Relaxed structures: Pm-3m RbMnF3(100) on P42/nmc ZrO2(001)

2 cells of RbMnF3(100) on 5 of ZrO2(001), with [010] along [120]; the film is strained by −4.3% and −4.3% in the plane and +4.7% along its normal. The learned potential PET-MAD placed the film on the substrate, for up to three pairs of terminations. DFT then relaxed up to 6 Å on each side of the interface, with the rest of the substrate held and the rest of the film rigid, and the same atoms of each slab alone.

The interface (60 F, 20 Mn, 70 O, 20 Rb and 35 Zr atoms), relaxed in r2SCAN+rVV10:
205
Lattice="3.5958 7.1917 0 -7.1917 3.5958 0 0 0 51.84" pbc="T T F"
O -5.412 3.603 6.679
O -1.817 3.603 6.679
O 1.779 3.603 6.679
O -1.817 7.199 6.679
O 1.779 7.199 6.679
Zr -1.815 1.804 7.627
Zr -5.41 5.4 7.627
Zr -1.815 5.4 7.627
Zr 1.781 5.4 7.627
Zr -1.815 8.995 7.627
O -3.612 1.808 8.564
O -0.016 1.808 8.564
O -3.612 5.404 8.564
O -0.016 5.404 8.564
O -3.612 9 8.564
O -5.41 3.605 9.296
O -1.815 3.605 9.296
O 1.781 3.605 9.296
O -1.815 7.201 9.296
O 1.781 7.201 9.296
Zr -3.615 3.597 10.267
Zr -0.019 3.597 10.267
Zr -3.615 7.193 10.267
Zr -0.019 7.193 10.267
Zr 3.577 7.193 10.267
O -0.006 1.799 11.272
O -3.602 5.395 11.272
O -0.006 5.395 11.272
O -3.602 8.991 11.272
O -0.006 8.991 11.272
O -5.395 3.596 11.877
O -1.799 3.596 11.877
O 1.796 3.596 11.877
O -1.8 7.192 11.877
O 1.796 7.192 11.877
Zr -1.798 1.798 12.886
Zr -5.394 5.394 12.886
Zr -1.798 5.394 12.886
Zr 1.798 5.394 12.886
Zr -1.798 8.99 12.886
O -3.596 1.798 13.927
O 0 1.798 13.927
O -3.596 5.394 13.927
O 0 5.394 13.927
O -3.596 8.99 13.927
O -5.394 3.596 14.446
O -1.798 3.596 14.446
O 1.798 3.596 14.446
O -1.798 7.192 14.446
O 1.798 7.192 14.446
Zr 0 0 15.487
Zr -3.596 3.596 15.487
Zr 0 3.596 15.487
Zr -3.596 7.192 15.487
Zr 0 7.192 15.487
O -3.596 1.798 16.528
O 0 1.798 16.528
O -3.596 5.394 16.528
O 0 5.394 16.528
O -3.596 8.99 16.528
O -5.394 3.596 17.046
O -1.798 3.596 17.046
O 1.798 3.596 17.046
O -1.798 7.192 17.046
O 1.798 7.192 17.046
Zr -1.798 1.798 18.087
Zr -5.394 5.394 18.087
Zr -1.798 5.394 18.087
Zr 1.798 5.394 18.087
Zr -1.798 8.99 18.087
O -0.004 1.788 19.114
O -3.594 5.4 19.113
O -0.002 5.391 19.113
O -3.597 8.98 19.101
O 0.004 8.983 19.114
O 1.784 3.589 19.635
O -5.389 3.593 19.687
O -1.809 3.592 19.724
O -1.797 7.19 19.685
O 1.796 7.181 19.669
Zr 0.003 0.021 20.695
Zr -3.601 3.586 20.742
Zr 0.013 3.586 20.695
Zr -3.61 7.185 20.672
Zr 0.007 7.174 20.682
O -0.037 1.804 21.701
O -3.649 5.4 21.701
O -0.099 5.383 21.698
O -3.583 8.996 21.667
O -0.086 8.958 21.708
O 1.786 3.629 22.211
O -5.442 3.641 22.343
O 1.732 7.17 22.31
O -1.908 7.16 22.391
O -1.899 3.521 22.487
Zr -1.911 9.011 23.21
Zr -5.378 5.48 23.279
Zr -1.889 1.682 23.389
Zr -1.801 5.381 23.373
Zr 1.707 5.354 23.352
O -0.027 5.145 24.25
O -0.014 1.852 24.279
O -3.636 4.981 24.28
O -0.21 8.954 24.325
O -3.606 9.261 24.291
F -5.205 7.189 24.733
F 1.544 7.203 24.957
F -1.868 6.642 25.333
Mn 0.522 2.792 26.135
Mn 3.02 6.399 26.174
Mn -0.81 8.26 26.204
Mn -3.084 4.731 26.258
F -1.2 3.843 26.413
F -4.817 5.648 26.731
F -0.174 1.024 26.842
F -3.717 2.874 26.77
F -2.623 8.927 26.8
F 2.363 6.242 28.204
F -0.801 7.97 28.356
F 0.703 2.956 28.536
F -2.825 4.768 28.517
Rb -0.188 5.43 28.494
Rb -1.918 1.997 28.592
Rb -5.516 3.76 28.608
Rb -3.767 7.309 28.597
Mn 2.557 6.404 30.641
Mn -1.015 8.202 30.608
F -2.829 9.112 30.59
F -0.15 1.003 30.651
F -3.746 2.817 30.661
Mn 0.741 2.829 30.657
F -1.057 3.728 30.733
Mn -2.85 4.637 30.658
F 1.659 4.632 30.704
F -4.653 5.527 30.732
F -1.933 6.435 30.695
F 0.782 7.311 30.669
Rb -1.941 1.923 32.828
F 0.756 2.822 32.828
Rb -5.536 3.721 32.828
F -2.839 4.62 32.828
Rb -0.143 5.519 32.828
F 2.554 6.418 32.828
Rb -3.739 7.317 32.828
F -1.042 8.216 32.828
F -0.143 1.024 35.027
F -3.739 2.822 35.027
Mn 0.756 2.822 35.027
F -1.042 3.721 35.027
Mn -2.839 4.62 35.027
F 1.655 4.62 35.027
F -4.637 5.519 35.027
F -1.941 6.418 35.027
Mn 2.554 6.418 35.027
F 0.756 7.317 35.027
Mn -1.042 8.216 35.027
F -2.839 9.115 35.027
Rb -1.941 1.923 37.226
F 0.756 2.822 37.226
Rb -5.536 3.721 37.226
F -2.839 4.62 37.226
Rb -0.143 5.519 37.226
F 2.554 6.418 37.226
Rb -3.739 7.317 37.226
F -1.042 8.216 37.226
F -0.143 1.024 39.426
F -3.739 2.822 39.426
Mn 0.756 2.822 39.426
F -1.042 3.721 39.426
Mn -2.839 4.62 39.426
F 1.655 4.62 39.426
F -4.637 5.519 39.426
F -1.941 6.418 39.426
Mn 2.554 6.418 39.426
F 0.756 7.317 39.426
Mn -1.042 8.216 39.426
F -2.839 9.115 39.426
Rb -1.943 1.924 41.494
F 0.754 2.823 41.501
Rb -5.538 3.722 41.493
F -2.841 4.62 41.503
Rb -0.145 5.52 41.493
F 2.553 6.418 41.503
Rb -3.741 7.317 41.494
F -1.044 8.216 41.501
F -0.144 1.026 43.584
F -3.74 2.824 43.583
Mn 0.754 2.824 43.59
F -1.045 3.721 43.584
Mn -2.842 4.622 43.59
F 1.653 4.622 43.583
F -4.641 5.519 43.584
F -1.942 6.419 43.584
Mn 2.551 6.42 43.59
F 0.753 7.317 43.584
Mn -1.043 8.217 43.59
F -2.843 9.114 43.584
Rb -1.942 1.927 45.633
F 0.753 2.824 45.619
Rb -5.54 3.723 45.631
F -2.843 4.622 45.622
Rb -0.146 5.521 45.631
F 2.551 6.42 45.622
Rb -3.74 7.321 45.633
F -1.045 8.218 45.619

The strained slab of Pm-3m RbMnF3(100) alone (60 F, 20 Mn and 20 Rb atoms), relaxed in r2SCAN+rVV10:
100
Lattice="3.5958 7.1917 0 -7.1917 3.5958 0 0 0 33.6" pbc="T T F"
F -0.25 0.948 7.023
F -3.846 2.745 7.023
F -1.15 3.645 7.023
F 1.547 4.543 7.022
F -4.744 5.442 7.023
F -2.048 6.342 7.022
F 0.65 7.24 7.023
F -2.948 9.038 7.023
Mn 0.649 2.745 7.073
Mn -2.947 4.543 7.072
Mn 2.447 6.341 7.073
Mn -1.149 8.139 7.072
Rb -2.048 1.846 9.171
F 0.649 2.745 9.195
Rb -5.643 3.644 9.169
F -2.946 4.543 9.195
Rb -0.25 5.442 9.171
F 2.447 6.341 9.195
Rb -3.846 7.24 9.17
F -1.149 8.139 9.195
F -0.249 0.947 11.366
F -3.845 2.745 11.366
Mn 0.65 2.744 11.371
F -1.148 3.644 11.366
Mn -2.946 4.543 11.371
F 1.549 4.543 11.366
F -4.744 5.442 11.366
F -2.047 6.341 11.366
Mn 2.447 6.34 11.371
F 0.65 7.24 11.366
Mn -1.148 8.139 11.371
F -2.946 9.038 11.366
Rb -2.047 1.845 13.54
F 0.65 2.744 13.54
Rb -5.643 3.643 13.54
F -2.946 4.542 13.54
Rb -0.249 5.441 13.54
F 2.448 6.34 13.54
Rb -3.845 7.239 13.54
F -1.148 8.138 13.54
F -0.249 0.946 15.739
F -3.845 2.744 15.739
Mn 0.65 2.744 15.739
F -1.148 3.643 15.739
Mn -2.946 4.542 15.739
F 1.549 4.542 15.739
F -4.743 5.441 15.739
F -2.047 6.34 15.739
Mn 2.448 6.34 15.739
F 0.65 7.239 15.739
Mn -1.148 8.138 15.739
F -2.946 9.037 15.739
Rb -2.047 1.845 17.939
F 0.65 2.744 17.939
Rb -5.643 3.643 17.939
F -2.946 4.542 17.939
Rb -0.249 5.441 17.939
F 2.448 6.34 17.939
Rb -3.845 7.239 17.939
F -1.148 8.138 17.939
F -0.249 0.946 20.138
F -3.845 2.744 20.138
Mn 0.65 2.744 20.138
F -1.148 3.643 20.138
Mn -2.946 4.542 20.138
F 1.549 4.542 20.138
F -4.743 5.441 20.138
F -2.047 6.34 20.138
Mn 2.448 6.34 20.138
F 0.65 7.239 20.138
Mn -1.148 8.138 20.138
F -2.946 9.037 20.138
Rb -2.049 1.846 22.206
F 0.648 2.744 22.214
Rb -5.644 3.644 22.205
F -2.947 4.542 22.216
Rb -0.251 5.442 22.205
F 2.446 6.34 22.216
Rb -3.847 7.239 22.206
F -1.15 8.138 22.214
F -0.25 0.948 24.296
F -3.846 2.746 24.296
Mn 0.648 2.746 24.302
F -1.151 3.642 24.297
Mn -2.948 4.544 24.303
F 1.547 4.543 24.296
F -4.747 5.441 24.297
F -2.048 6.341 24.296
Mn 2.445 6.341 24.303
F 0.647 7.239 24.297
Mn -1.149 8.139 24.302
F -2.949 9.036 24.297
Rb -2.048 1.849 26.345
F 0.646 2.746 26.331
Rb -5.646 3.645 26.344
F -2.949 4.544 26.334
Rb -0.252 5.443 26.344
F 2.445 6.341 26.334
Rb -3.846 7.242 26.345
F -1.151 8.14 26.331

The interface (60 F, 20 Mn, 70 O, 20 Rb and 35 Zr atoms), relaxed in r2SCAN+rVV10:
205
Lattice="3.5958 7.1917 0 -7.1917 3.5958 0 0 0 53.76" pbc="T T F"
O -5.412 3.603 7.099
O -1.817 3.603 7.099
O 1.779 3.603 7.099
O -1.817 7.199 7.099
O 1.779 7.199 7.099
Zr -1.815 1.804 8.046
Zr -5.41 5.4 8.046
Zr -1.815 5.4 8.046
Zr 1.781 5.4 8.046
Zr -1.815 8.995 8.046
O -3.612 1.808 8.984
O -0.016 1.808 8.984
O -3.612 5.404 8.984
O -0.016 5.404 8.984
O -3.612 9 8.984
O -5.41 3.605 9.716
O -1.815 3.605 9.716
O 1.781 3.605 9.716
O -1.815 7.201 9.716
O 1.781 7.201 9.716
Zr -3.615 3.597 10.686
Zr -0.019 3.597 10.686
Zr -3.615 7.193 10.686
Zr -0.019 7.193 10.686
Zr 3.577 7.193 10.686
O -0.006 1.799 11.691
O -3.602 5.395 11.691
O -0.006 5.395 11.691
O -3.602 8.991 11.691
O -0.006 8.991 11.691
O -5.395 3.596 12.296
O -1.799 3.596 12.296
O 1.796 3.596 12.296
O -1.8 7.192 12.296
O 1.796 7.192 12.296
Zr -1.798 1.798 13.305
Zr -5.394 5.394 13.305
Zr -1.798 5.394 13.305
Zr 1.798 5.394 13.305
Zr -1.798 8.99 13.305
O -3.596 1.798 14.347
O 0 1.798 14.347
O -3.596 5.394 14.347
O 0 5.394 14.347
O -3.596 8.99 14.347
O -5.394 3.596 14.865
O -1.798 3.596 14.865
O 1.798 3.596 14.865
O -1.798 7.192 14.865
O 1.798 7.192 14.865
Zr 0 0 15.906
Zr -3.596 3.596 15.906
Zr 0 3.596 15.906
Zr -3.596 7.192 15.906
Zr 0 7.192 15.906
O -3.596 1.798 16.947
O 0 1.798 16.947
O -3.596 5.394 16.947
O 0 5.394 16.947
O -3.596 8.99 16.947
O -5.394 3.596 17.466
O -1.798 3.596 17.466
O 1.798 3.596 17.466
O -1.798 7.192 17.466
O 1.798 7.192 17.466
Zr -1.798 1.798 18.507
Zr -5.394 5.394 18.507
Zr -1.798 5.394 18.507
Zr 1.798 5.394 18.507
Zr -1.798 8.99 18.507
O -3.596 1.798 19.521
O -0.002 1.796 19.525
O -3.597 5.396 19.523
O -0.001 5.4 19.525
O -3.598 8.994 19.521
O -5.4 3.6 20.114
O -1.802 3.602 20.118
O 1.789 3.598 20.117
O -1.804 7.194 20.114
O 1.791 7.194 20.122
Zr -0.003 0.013 21.122
Zr -3.6 3.615 21.122
Zr -0.004 3.603 21.125
Zr -3.6 7.186 21.121
Zr -0.006 7.19 21.123
O -0.053 1.81 22.104
O -3.65 5.401 22.095
O -0.047 5.394 22.106
O -3.636 8.992 22.098
O -0.049 8.998 22.097
O -5.449 3.62 22.81
O -1.867 3.613 22.829
O 1.761 3.595 22.828
O -1.842 7.178 22.81
O 1.747 7.196 22.834
Zr -1.828 8.995 23.714
Zr -1.868 1.813 23.759
Zr -5.454 5.401 23.776
Zr -1.798 5.4 23.779
Zr 1.808 5.393 23.763
O -0.082 1.858 24.71
O 0.012 5.347 24.714
O -3.631 5.407 24.699
O -0.074 8.948 24.712
O -3.588 9.046 24.711
Rb -0.019 3.661 27.417
F -2.657 2.786 27.483
F -6.251 4.541 27.49
F -0.973 6.381 27.489
Rb 1.781 7.261 27.453
F -4.572 8.143 27.494
Rb -1.814 9.058 27.489
Rb -3.614 5.465 27.569
F -0.911 1.853 29.631
Mn -2.699 2.765 29.596
Mn -6.302 4.558 29.598
F 0.876 5.478 29.635
Mn -0.923 6.367 29.597
Mn -4.526 8.162 29.599
F -0.008 8.16 29.624
F -3.621 9.959 29.627
F -4.508 3.647 29.667
F -1.806 4.563 29.673
F -5.419 6.362 29.674
F -2.716 7.279 29.667
F -2.708 2.76 31.793
Rb -0.017 3.666 31.788
F -6.311 4.56 31.792
Rb -3.612 5.463 31.795
F -0.914 6.368 31.792
Rb 1.781 7.262 31.786
F -4.516 8.166 31.793
Rb -1.814 9.059 31.79
F -0.915 1.868 33.967
Mn -2.713 2.767 33.967
F -4.511 3.665 33.967
Mn -6.309 4.564 33.967
F -1.814 4.564 33.967
F 0.883 5.463 33.967
F -5.41 6.362 33.967
Mn -0.915 6.362 33.967
F -2.713 7.261 33.967
Mn -4.511 8.16 33.967
F -0.016 8.16 33.967
F -3.612 9.958 33.967
F -2.713 2.767 36.167
Rb -0.016 3.665 36.167
F -6.309 4.564 36.167
Rb -3.612 5.463 36.167
F -0.915 6.362 36.167
Rb 1.782 7.261 36.167
F -4.511 8.16 36.167
Rb -1.814 9.059 36.167
F -0.915 1.868 38.366
Mn -2.713 2.767 38.366
F -4.511 3.665 38.366
Mn -6.309 4.564 38.366
F -1.814 4.564 38.366
F 0.883 5.463 38.366
F -5.41 6.362 38.366
Mn -0.915 6.362 38.366
F -2.713 7.261 38.366
Mn -4.511 8.16 38.366
F -0.016 8.16 38.366
F -3.612 9.958 38.366
F -2.713 2.767 40.566
Rb -0.016 3.665 40.566
F -6.309 4.564 40.566
Rb -3.612 5.463 40.566
F -0.915 6.362 40.566
Rb 1.782 7.261 40.566
F -4.511 8.16 40.566
Rb -1.814 9.059 40.566
F -0.917 1.867 42.643
Mn -2.714 2.768 42.629
F -4.512 3.666 42.643
Mn -6.31 4.565 42.629
F -1.814 4.565 42.643
F 0.882 5.464 42.643
F -5.412 6.364 42.643
Mn -0.916 6.363 42.629
F -2.715 7.261 42.643
Mn -4.512 8.161 42.629
F -0.018 8.162 42.643
F -3.612 9.959 42.643
F -2.716 2.768 44.705
F -6.312 4.565 44.705
F -0.918 6.363 44.705
F -4.514 8.162 44.705
Rb -0.017 3.667 44.774
Rb -3.613 5.468 44.772
Rb 1.78 7.266 44.772
Rb -1.815 9.061 44.774
Mn -2.715 2.769 46.733
Mn -6.311 4.566 46.733
Mn -0.917 6.364 46.733
Mn -4.513 8.163 46.733
F -0.92 1.872 46.847
F -4.51 3.667 46.847
F -1.816 4.57 46.848
F 0.883 5.465 46.847
F -5.415 6.362 46.848
F -2.718 7.266 46.847
F -0.022 8.16 46.848
F -3.614 9.964 46.848

The strained slab of Pm-3m RbMnF3(100) alone (60 F, 20 Mn and 20 Rb atoms), relaxed in r2SCAN+rVV10:
100
Lattice="3.5958 7.1917 0 -7.1917 3.5958 0 0 0 33.6" pbc="T T F"
F -2.713 2.768 7.037
F -6.309 4.566 7.037
F -0.915 6.364 7.036
F -4.511 8.162 7.036
Rb -0.016 3.667 7.106
Rb -3.613 5.465 7.106
Rb 1.781 7.263 7.106
Rb -1.814 9.061 7.106
F -0.915 1.869 9.208
Mn -2.713 2.768 9.169
F -4.511 3.666 9.207
Mn -6.309 4.566 9.169
F -1.814 4.566 9.207
F 0.883 5.464 9.207
F -5.409 6.363 9.208
Mn -0.915 6.363 9.169
F -2.713 7.263 9.207
Mn -4.511 8.162 9.169
F -0.016 8.161 9.207
F -3.612 9.96 9.208
F -2.712 2.768 11.326
Rb -0.015 3.667 11.346
F -6.308 4.566 11.326
Rb -3.611 5.465 11.346
F -0.914 6.364 11.325
Rb 1.783 7.262 11.346
F -4.51 8.161 11.326
Rb -1.813 9.06 11.346
F -0.913 1.869 13.461
Mn -2.711 2.767 13.461
F -4.509 3.666 13.461
Mn -6.307 4.565 13.461
F -1.812 4.565 13.461
F 0.885 5.464 13.461
F -5.408 6.363 13.461
Mn -0.913 6.363 13.461
F -2.711 7.262 13.461
Mn -4.509 8.161 13.461
F -0.014 8.161 13.461
F -3.61 9.959 13.461
F -2.711 2.767 15.661
Rb -0.014 3.666 15.661
F -6.307 4.565 15.661
Rb -3.61 5.464 15.661
F -0.913 6.363 15.661
Rb 1.784 7.262 15.661
F -4.509 8.161 15.661
Rb -1.812 9.06 15.661
F -0.913 1.869 17.86
Mn -2.711 2.767 17.86
F -4.509 3.666 17.86
Mn -6.307 4.565 17.86
F -1.812 4.565 17.86
F 0.885 5.464 17.86
F -5.408 6.363 17.86
Mn -0.913 6.363 17.86
F -2.711 7.262 17.86
Mn -4.509 8.161 17.86
F -0.014 8.161 17.86
F -3.61 9.959 17.86
F -2.711 2.767 20.06
Rb -0.014 3.666 20.06
F -6.307 4.565 20.06
Rb -3.61 5.464 20.06
F -0.913 6.363 20.06
Rb 1.784 7.262 20.06
F -4.509 8.161 20.06
Rb -1.812 9.06 20.06
F -0.915 1.868 22.138
Mn -2.712 2.768 22.123
F -4.51 3.667 22.138
Mn -6.308 4.566 22.123
F -1.812 4.566 22.137
F 0.884 5.465 22.138
F -5.41 6.365 22.137
Mn -0.914 6.364 22.123
F -2.713 7.262 22.138
Mn -4.51 8.162 22.123
F -0.016 8.163 22.137
F -3.61 9.96 22.137
F -2.714 2.769 24.199
F -6.31 4.566 24.199
F -0.916 6.364 24.199
F -4.512 8.163 24.199
Rb -0.015 3.668 24.268
Rb -3.611 5.469 24.266
Rb 1.782 7.267 24.266
Rb -1.813 9.062 24.268
Mn -2.713 2.77 26.227
Mn -6.309 4.567 26.227
Mn -0.915 6.365 26.227
Mn -4.511 8.164 26.227
F -0.918 1.873 26.341
F -4.508 3.668 26.341
F -1.814 4.571 26.343
F 0.885 5.466 26.341
F -5.413 6.363 26.342
F -2.716 7.267 26.341
F -0.02 8.161 26.342
F -3.612 9.964 26.343
